Relaxed crystal structures

Ca2RhZn (P21/m), relaxed in r2SCAN:
{"group": "P2_1/m", "cell": {"a": 5.877, "b": 4.175, "c": 8.292, "beta": 109.82}, "sites": [["Ca", "2e", 0.1924, 0.25, 0.4204], ["Ca", "2e", 0.7281, 0.25, 0.9377], ["Rh", "2e", 0.1675, 0.25, 0.7791], ["Zn", "2e", 0.6465, 0.25, 0.2812]]}

Mg4RhAg3 (P4/mmm), relaxed in r2SCAN:
{"group": "P4/mmm", "cell": {"a": 3.218, "c": 13.234}, "sites": [["Mg", "2g", 0, 0, 0.1084], ["Mg", "2g", 0, 0, 0.3701], ["Rh", "1c", 0.5, 0.5, 0], ["Ag", "1d", 0.5, 0.5, 0.5], ["Ag", "2h", 0.5, 0.5, 0.2389]]}

Mg4RhAg3 (Im-3m), relaxed in r2SCAN:
{"group": "Im-3m", "cell": {"a": 6.482}, "sites": [["Mg", "8c", 0.25, 0.25, 0.25], ["Rh", "2a", 0, 0, 0], ["Ag", "6b", 0, 0.5, 0.5]]}

LaRh2Ge (Cmcm), relaxed in r2SCAN:
{"group": "Cmcm", "cell": {"a": 4.136, "b": 18.365, "c": 4.124}, "sites": [["La", "4c", 0, 0.0964, 0.25], ["Rh", "4c", 0, 0.4556, 0.25], ["Rh", "4c", 0, 0.7507, 0.25], ["Ge", "4c", 0, 0.3219, 0.25]]}

Ca (Fm-3m), no spin, relaxed in r2SCAN:
{"group": "Fm-3m", "cell": {"a": 5.568}, "sites": [["Ca", "4a", 0, 0, 0]]}

Sr2RhZn (P21/m), relaxed in r2SCAN:
{"group": "P2_1/m", "cell": {"a": 6.294, "b": 4.311, "c": 8.882, "beta": 110.13}, "sites": [["Sr", "2e", 0.1919, 0.25, 0.4196], ["Sr", "2e", 0.7223, 0.25, 0.9413], ["Rh", "2e", 0.1805, 0.25, 0.773], ["Zn", "2e", 0.6553, 0.25, 0.2802]]}

Sc4Rh3Cu (P4/mmm), relaxed in r2SCAN:
{"group": "P4/mmm", "cell": {"a": 3.184, "c": 13.161}, "sites": [["Sc", "2g", 0, 0, 0.1239], ["Sc", "2g", 0, 0, 0.3721], ["Rh", "1c", 0.5, 0.5, 0], ["Rh", "2h", 0.5, 0.5, 0.2487], ["Cu", "1d", 0.5, 0.5, 0.5]]}

Sc4Rh3Cu (Im-3m), relaxed in r2SCAN:
{"group": "Im-3m", "cell": {"a": 6.435}, "sites": [["Sc", "8c", 0.25, 0.25, 0.25], ["Cu", "2a", 0, 0, 0], ["Rh", "6b", 0, 0.5, 0.5]]}

Ca3Rh7B2 (R-3m), relaxed in r2SCAN:
{"group": "R-3m", "cell": {"a": 5.394, "c": 22.228}, "sites": [["Ca", "3a", 0, 0, 0], ["Ca", "6c", 0, 0, 0.1421], ["Rh", "3b", 0, 0, 0.5], ["Rh", "18h", 0.1648, 0.8352, 0.4002], ["B", "6c", 0, 0, 0.333]]}

Ca3Rh2 (I4/mmm), no spin, relaxed in r2SCAN:
{"group": "I4/mmm", "cell": {"a": 3.425, "c": 20.375}, "sites": [["Ca", "2a", 0, 0, 0], ["Ca", "4e", 0, 0, 0.1646], ["Rh", "4e", 0, 0, 0.4132]]}
